Relaxed point defects in GeGaSe (R-3m)

Each is one defect in a periodic cell, named by the atoms that it adds and removes. Nearby atoms may have rearranged, and its site needn't be the most stable one. Unless it was free, the lattice is the bulk crystal's, which may come from another functional.

Se in place of one Ge atom (Ga16Ge15Se17, charge +1, atomic moments summing to 0.6 μB), loosely relaxed in r2SCAN+rVV10:
48
Lattice="1.9326 -10.042 0 -9.663 -3.3473 0 0 -4.4631 -11.1634" pbc="T T T"
Se -7.737 -15.576 -9.589
Se -3.846 -15.581 -9.607
Se -5.787 -12.255 -9.553
Se -7.715 -8.909 -9.6
Se -3.864 -8.9 -9.55
Se -0.003 -8.912 -9.583
Se -1.94 -5.55 -9.587
Se -1.935 -12.249 -9.545
Ga -7.726 -6.674 -8.567
Ga -7.727 -13.35 -8.469
Ga -3.853 -13.384 -8.454
Ga 0.025 -13.375 -8.514
Ga -5.788 -10.027 -8.461
Ga -1.921 -10.018 -8.456
Ga -3.872 -6.667 -8.477
Ga 0.008 -6.658 -8.544
Ge -0.015 -6.784 -6.114
Ge -7.649 -6.62 -6.14
Ge -2.022 -3.295 -6.08
Ge -7.738 -13.371 -6.033
Ge -3.851 -13.395 -6.019
Ge -5.794 -10.043 -6.03
Ge -1.92 -10.04 -6.021
Ge -3.884 -6.694 -6.042
Se 0.011 -4.457 -5.151
Ge -5.811 -14.489 -5.126
Ge -3.854 -11.16 -5.142
Ge -7.723 -11.14 -5.123
Ge 0.022 -11.146 -5.104
Ge -5.815 -7.822 -5.136
Ge -1.954 -7.799 -5.124
Ge -3.862 -4.493 -5.102
Ga -7.736 -11.182 -2.686
Ga -3.871 -11.18 -2.713
Ga 0.001 -11.187 -2.668
Ga -5.805 -7.832 -2.696
Ga -1.944 -7.828 -2.686
Ga -7.741 -4.495 -2.688
Ga -3.865 -4.499 -2.666
Ga -0.036 -4.487 -2.477
Se -5.794 -12.306 -1.616
Se -3.867 -8.955 -1.616
Se -0.007 -8.946 -1.605
Se -5.808 -5.611 -1.6
Se -3.869 -2.262 -1.605
Se -7.683 -8.982 -1.542
Se -2.007 -5.657 -1.5
Se 0.003 -2.189 -1.513

Se in place of one Ge atom (Ga16Ge15Se17, charge -1, atomic moments summing to 0.6 μB), loosely relaxed in r2SCAN+rVV10:
48
Lattice="1.9326 -10.042 0 -9.663 -3.3473 0 0 -4.4631 -11.1634" pbc="T T T"
Se -2.152 -12.232 -9.741
Se -0.045 -9.061 -9.691
Se -2.103 -5.613 -9.709
Se -7.792 -15.651 -9.56
Se -7.789 -8.905 -9.56
Se -3.936 -8.922 -9.559
Se -5.871 -12.253 -9.522
Se -4.056 -15.673 -9.384
Ga -0.244 -13.378 -8.61
Ga -0.129 -6.775 -8.629
Ga -7.786 -13.425 -8.46
Ga -1.988 -10.082 -8.515
Ga -3.938 -6.699 -8.451
Ga -3.929 -13.383 -8.448
Ga -5.86 -10.013 -8.441
Ga -7.982 -6.797 -8.292
Ge -1.712 -3.642 -6.262
Ge -0.133 -6.373 -6.239
Ge -1.836 -10.072 -6.065
Ge -7.795 -13.352 -6.019
Ge -3.79 -13.384 -6.014
Ge -5.852 -10.08 -6.016
Ge -3.888 -6.761 -6.018
Ge -7.736 -6.66 -5.829
Ge 0.054 -11.398 -5.268
Ge -7.925 -11.046 -5.254
Ge -1.84 -7.772 -5.252
Ge -3.831 -11.122 -5.194
Ge -3.748 -4.499 -5.236
Ge -5.805 -14.408 -5.119
Ge -5.801 -7.865 -5.088
Se 0.229 -4.363 -4.413
Ga 0.049 -11.232 -2.808
Ga -7.74 -11.108 -2.798
Ga -3.808 -11.127 -2.774
Ga -1.82 -7.772 -2.812
Ga -3.762 -4.45 -2.803
Ga -5.739 -7.829 -2.659
Ga -7.687 -4.407 -2.683
Ga 0.254 -4.35 -2.049
Se -5.756 -12.189 -1.674
Se 0.044 -8.967 -1.695
Se -3.735 -8.904 -1.665
Se -5.72 -5.558 -1.658
Se -3.834 -2.25 -1.66
Se -1.874 -5.581 -1.581
Se -7.494 -9.042 -1.354
Se 0.058 -2.012 -1.384

Se in place of one Ge atom (Ga16Ge15Se17, charge -3, atomic moments summing to 0.6 μB), loosely relaxed in r2SCAN+rVV10:
48
Lattice="1.9326 -10.042 0 -9.663 -3.3473 0 0 -4.4631 -11.1634" pbc="T T T"
Se -3.84 -15.55 -9.655
Se -2.042 -12.206 -9.675
Se -0.016 -8.953 -9.721
Se -7.708 -8.904 -9.674
Se -7.774 -15.611 -9.602
Se -2.002 -5.555 -9.649
Se -5.808 -12.24 -9.529
Se -3.906 -8.877 -9.53
Ga -7.754 -13.412 -8.499
Ga -3.853 -13.377 -8.465
Ga -5.856 -9.99 -8.451
Ga -1.938 -10.027 -8.514
Ga -7.727 -6.668 -8.53
Ga -0.019 -6.665 -8.51
Ga -3.881 -6.617 -8.465
Ga -0.156 -13.353 -8.402
Ge -1.827 -10.021 -6.053
Ge -8.046 -6.839 -6.111
Ge -0.017 -6.228 -6.07
Ge -3.813 -13.439 -6.015
Ge -7.774 -13.322 -6.046
Ge -5.841 -10.021 -6.027
Ge -3.918 -6.693 -6.027
Ge -1.465 -3.64 -6.047
Ge -5.851 -14.59 -5.274
Ge 0.062 -11.346 -5.255
Ge -3.845 -11.135 -5.258
Ge -1.844 -7.687 -5.268
Ge -7.867 -11.043 -5.217
Ge -5.941 -7.755 -5.227
Ge -3.687 -4.425 -5.244
Se 0.393 -4.582 -3.949
Ga -3.867 -11.171 -2.834
Ga 0.023 -11.198 -2.798
Ga -7.74 -11.105 -2.764
Ga -5.92 -7.878 -2.78
Ga -1.911 -7.755 -2.82
Ga -7.807 -4.566 -2.818
Ga -3.86 -4.516 -2.809
Se -5.769 -12.335 -1.774
Se -3.828 -8.947 -1.773
Se -0.018 -8.923 -1.705
Se -5.845 -5.615 -1.716
Se -3.877 -2.262 -1.715
Ga 0.029 -4.523 -1.643
Se -2.203 -5.737 -1.394
Se -0.021 -1.968 -1.367
Se -7.396 -9.162 -1.251

Se in place of one Ge atom (Ga16Ge15Se17, charge -5, atomic moments summing to 0.6 μB), loosely relaxed in r2SCAN+rVV10:
48
Lattice="1.9326 -10.042 0 -9.663 -3.3473 0 0 -4.4631 -11.1634" pbc="T T T"
Se -3.768 -15.538 -9.755
Se -2 -12.23 -9.675
Se -7.699 -8.93 -9.665
Se -7.745 -15.623 -9.58
Se -0.011 -9.014 -9.644
Se -1.96 -5.584 -9.622
Se -5.802 -12.26 -9.518
Se -3.884 -8.898 -9.524
Ga -3.823 -13.402 -8.497
Ga -1.934 -10.073 -8.475
Ga -5.854 -9.999 -8.451
Ga -7.629 -6.656 -8.536
Ga -3.868 -6.612 -8.479
Ga -7.749 -13.44 -8.444
Ga 0.008 -6.723 -8.396
Ga -0.1 -13.388 -8.345
Ge -8.155 -6.836 -6.16
Ge -3.81 -13.444 -6.044
Ge -7.761 -13.301 -6
Ge -1.847 -10.06 -6.033
Ge -5.862 -9.996 -6.032
Ge -3.924 -6.687 -6.043
Ge -0.053 -6.139 -5.985
Ge -1.363 -3.659 -5.969
Ge -5.827 -14.605 -5.318
Ge -3.869 -11.15 -5.273
Ge -5.985 -7.706 -5.287
Ge -1.843 -7.723 -5.323
Ge -3.667 -4.409 -5.264
Ge 0.073 -11.347 -5.235
Ge -7.894 -11.011 -5.205
Se 0.489 -4.273 -3.79
Ga -3.893 -11.192 -2.852
Ga -1.969 -7.762 -2.893
Ga -7.894 -4.699 -2.893
Ga -7.695 -11.129 -2.764
Ga 0.026 -11.142 -2.792
Ga -5.989 -7.893 -2.839
Ga -3.933 -4.543 -2.841
Se -5.748 -12.403 -1.843
Se -3.843 -8.967 -1.84
Se -0.065 -8.854 -1.746
Se -5.912 -5.645 -1.739
Se -3.886 -2.269 -1.749
Se -2.304 -5.785 -1.502
Ga 0.007 -4.457 -1.449
Se -7.296 -9.245 -1.278
Se -0.06 -1.73 -1.332

Se in place of one Ge atom (Ga32Ge31Se33, charge +2), relaxed in r2SCAN+rVV10:
96
Lattice="7.7304 -4.4631 -11.1634 0 8.9263 -11.1634 7.7304 4.4631 11.1634" pbc="T T T"
Ge 7.746 2.12 -17.194
Ge 5.678 5.647 -17.201
Ge 9.773 5.625 -17.201
Se 7.711 4.478 -16.277
Ga 7.735 -2.254 -13.863
Ga 5.806 1.06 -13.86
Ga 9.672 1.056 -13.85
Ga 3.825 4.482 -13.853
Ga 11.648 4.476 -13.851
Ga 1.921 7.81 -13.859
Ga 5.757 7.827 -13.854
Ga 9.71 7.824 -13.861
Ga 13.545 7.808 -13.861
Ga 7.731 4.457 -13.698
Se 5.787 3.334 -12.8
Se 9.678 3.333 -12.806
Se 7.731 6.702 -12.802
Se 11.607 6.689 -12.75
Se 7.736 -0.017 -12.749
Se 3.857 6.694 -12.748
Se 7.725 -2.217 -9.539
Se 5.791 1.131 -9.54
Se 9.655 1.131 -9.54
Se 3.865 4.47 -9.542
Se 7.725 4.473 -9.533
Se 11.584 4.475 -9.54
Se 1.937 7.815 -9.547
Se 5.801 7.822 -9.541
Se 9.651 7.822 -9.541
Se 13.521 7.819 -9.537
Ga 7.723 0.032 -8.443
Ga 5.796 3.362 -8.429
Ga 9.653 3.362 -8.428
Ga 13.504 3.357 -8.43
Ga 3.884 6.695 -8.448
Ga 7.725 6.702 -8.428
Ga 11.569 6.699 -8.444
Ge 3.845 0.007 -6.014
Ge 7.728 0.014 -6.022
Ge 11.603 -0.001 -6.01
Ge 1.924 3.342 -6.014
Ge 5.803 3.344 -6.007
Ge 9.663 3.348 -6.005
Ge 13.533 3.343 -6.009
Ge 3.896 6.677 -6.025
Ge 7.736 6.693 -6.005
Ge 11.582 6.689 -6.023
Ge 5.799 10.052 -6.014
Ge 9.647 10.056 -6.014
Ge 5.804 -1.074 -5.107
Ge 9.647 -1.088 -5.114
Ge 3.871 2.24 -5.12
Ge 7.734 2.235 -5.121
Ge 11.591 2.234 -5.124
Ge 1.985 5.574 -5.102
Ge 5.816 5.568 -5.118
Ge 9.662 5.574 -5.12
Ge 13.496 5.579 -5.114
Ge 3.895 8.883 -5.103
Ge 7.726 8.917 -5.118
Ge 11.56 8.898 -5.106
Ga 3.869 2.223 -2.694
Ga 7.739 2.227 -2.697
Ga 11.604 2.222 -2.699
Ga 5.816 5.564 -2.694
Ga 9.666 5.565 -2.696
Ga 7.736 8.921 -2.692
Se 1.938 1.111 -1.593
Se 5.804 1.111 -1.586
Se 9.669 1.106 -1.589
Se 13.532 1.108 -1.594
Se 3.877 4.456 -1.582
Se 7.741 4.451 -1.582
Se 11.603 4.456 -1.588
Se 5.807 7.797 -1.582
Se 9.666 7.799 -1.584
Se 7.733 11.149 -1.59
Se 7.721 2.247 1.621
Se 5.79 5.594 1.625
Se 9.651 5.593 1.623
Se 3.853 2.243 1.651
Se 11.591 2.242 1.653
Se 7.723 8.947 1.655
Ga 1.913 1.114 2.68
Ga 5.803 1.123 2.727
Ga 9.637 1.122 2.728
Ga 13.535 1.12 2.683
Ga 3.857 4.494 2.732
Ga 7.72 4.479 2.73
Ga 11.585 4.494 2.728
Ga 9.669 7.82 2.728
Ga 7.731 11.192 2.688
Ge 7.726 4.467 5.153
Ge 5.799 3.349 6.041
Ge 9.655 3.352 6.043
Ge 7.729 6.694 6.041

Ga in place of one Ge atom (Ga33Ge31Se32, charge -1), relaxed in r2SCAN+rVV10:
96
Lattice="7.7304 -4.4631 -11.1634 0 8.9263 -11.1634 7.7304 4.4631 11.1634" pbc="T T T"
Ge 7.723 2.26 -17.181
Ge 5.832 5.561 -17.18
Ge 9.632 5.571 -17.179
Ga 7.735 4.459 -16.297
Ga 7.736 -2.241 -13.892
Ga 5.802 1.122 -13.891
Ga 9.666 1.126 -13.894
Ga 3.89 4.444 -13.894
Ga 7.736 4.446 -13.907
Ga 11.579 4.446 -13.894
Ga 1.947 7.787 -13.891
Ga 5.828 7.782 -13.894
Ga 9.643 7.784 -13.89
Ga 13.526 7.789 -13.891
Se 7.734 -0.012 -12.793
Se 3.877 6.683 -12.79
Se 11.595 6.685 -12.789
Se 5.782 3.323 -12.746
Se 9.689 3.325 -12.743
Se 7.736 6.704 -12.742
Se 7.729 -2.217 -9.543
Se 5.8 1.129 -9.536
Se 9.656 1.128 -9.534
Se 3.863 4.48 -9.538
Se 7.727 4.479 -9.531
Se 11.592 4.479 -9.538
Se 1.925 7.825 -9.535
Se 5.792 7.823 -9.541
Se 9.663 7.82 -9.541
Se 13.526 7.823 -9.541
Ga 7.727 0 -8.43
Ga 5.79 3.361 -8.439
Ga 9.664 3.362 -8.438
Ga 3.851 6.719 -8.435
Ga 7.726 6.719 -8.439
Ga 11.604 6.717 -8.435
Ge 3.873 -0.002 -6.019
Ge 7.732 -0.009 -6.01
Ge 11.596 0.003 -6.021
Ge 13.527 3.35 -6.021
Ge 1.934 3.353 -6.017
Ge 5.795 3.352 -6.017
Ge 9.662 3.35 -6.017
Ge 3.849 6.705 -6.015
Ge 7.727 6.697 -6.018
Ge 11.605 6.7 -6.014
Ge 5.795 10.039 -6.016
Ge 9.671 10.036 -6.017
Ge 5.791 -1.135 -5.154
Ge 9.677 -1.125 -5.15
Ge 3.858 2.227 -5.156
Ge 11.6 2.23 -5.152
Ge 1.91 5.583 -5.154
Ge 13.541 5.575 -5.15
Ge 3.849 8.944 -5.154
Ge 7.731 8.934 -5.155
Ge 11.612 8.94 -5.154
Ge 7.727 2.227 -5.149
Ge 5.785 5.587 -5.15
Ge 9.666 5.585 -5.149
Ga 3.874 2.215 -2.736
Ga 7.734 2.216 -2.728
Ga 11.597 2.218 -2.732
Ga 5.799 5.564 -2.73
Ga 9.667 5.562 -2.729
Ga 7.736 8.908 -2.736
Se 1.94 1.1 -1.636
Se 5.801 1.102 -1.636
Se 9.669 1.104 -1.635
Se 13.531 1.102 -1.635
Se 3.867 4.446 -1.639
Se 11.599 4.448 -1.633
Se 7.731 4.451 -1.628
Se 5.802 7.8 -1.64
Se 9.667 7.796 -1.639
Se 7.735 11.141 -1.634
Se 7.728 2.241 1.629
Se 3.879 2.254 1.604
Se 11.578 2.25 1.604
Se 5.794 5.593 1.62
Se 9.665 5.594 1.627
Se 7.726 8.916 1.599
Ga 1.944 1.142 2.741
Ga 5.789 1.131 2.726
Ga 9.665 1.129 2.724
Ga 13.513 1.139 2.739
Ga 3.864 4.474 2.721
Ga 7.728 4.479 2.718
Ga 11.596 4.47 2.723
Ga 5.799 7.826 2.72
Ga 9.655 7.829 2.724
Ga 7.724 11.146 2.74
Ge 7.736 4.462 5.14
Ge 5.8 3.349 6.015
Ge 9.667 3.345 6.016
Ge 7.73 6.693 6.014
